Relaxed point defects in PbZn6In8Se20 (I-4)

Each is one defect in a periodic cell, named by the atoms that it adds and removes. Nearby atoms may have rearranged, and its site needn't be the most stable one. Unless it was free, the lattice is the bulk crystal's, which may come from another functional.

One interstitial Ag atom (AgIn16Pb2Se40Zn12, net moment 1 μB), relaxed in r2SCAN with the lattice free:
71
Lattice="0.0073 0.0016 11.6269 0.0005 12.9212 0.0018 -12.9332 12.919 -11.6333" pbc="T T T"
Se -12.426 17.581 -10.158
In -11.522 15.601 -8.744
Se -8.502 12.188 -7.408
Se -11.133 19.906 -7.306
Se -12.177 24.006 -7.315
Se -9.534 16.355 -7.25
Zn -7.797 10.429 -5.885
In -9.05 14.182 -5.861
Zn -10.449 18.096 -5.76
Pb -6.503 19.407 -5.806
In -11.674 21.947 -5.757
Zn -12.894 25.764 -5.749
Se -9.521 9.549 -4.366
Se -5.982 11.092 -4.322
Se -11.087 13.662 -4.292
Se -7.019 14.764 -4.305
Se -12.196 17.451 -4.199
Se -8.61 18.89 -4.224
In -5.231 9.077 -2.864
In -10.273 11.588 -2.936
In -7.799 16.772 -2.86
Se -12.369 23.643 -1.653
Se -2 5.805 -1.649
Se -10.935 20.097 -1.625
Se -7.284 8.288 -1.487
Se -3.161 9.865 -1.518
Se -8.282 12.413 -1.473
Se -4.67 13.453 -1.498
Se -9.834 15.982 -1.46
Se -5.729 17.581 -1.507
Zn -1.243 4.031 -0.174
In -2.576 7.758 -0.074
Pb -12.845 12.95 -0.072
In -10.369 18.134 -0.067
Zn -11.611 21.876 -0.095
Zn -4.077 11.568 0.011
In -5.268 15.495 0.002
Zn -6.491 19.397 0.002
In -7.773 10.358 0.051
Zn -8.961 14.247 0.083
Se -3.118 3.32 1.335
Se -4.663 7.299 1.464
Se -0.516 8.234 1.459
Se -2.141 12.168 1.459
Se -8.308 18.612 1.49
Se -9.896 22.729 1.477
Se -5.796 10.93 1.607
Se -7.18 14.936 1.616
Se -10.704 13.467 1.657
Zn -6.582 12.896 2.84
In -3.867 5.287 2.891
In -9.122 20.67 2.855
In -1.284 10.207 2.967
Ag -2.605 14.252 2.979
Se -7.003 8.579 4.214
Se -5.956 17.302 4.223
Se -1.819 5.976 4.325
Se -3.38 9.519 4.35
Se -4.717 13.605 4.35
Se -0.55 1.905 4.468
In -3.898 11.617 5.815
Zn -5.211 15.505 5.809
In -1.268 3.988 5.927
Zn -2.504 7.792 5.884
Se -1.846 12.179 7.324
Se -3.423 16.309 7.277
Se -4.371 6.986 7.385
Se -0.739 8.468 7.407
Zn 0.006 6.513 8.718
In -2.645 14.259 8.689
Se -0.549 2.226 9.94
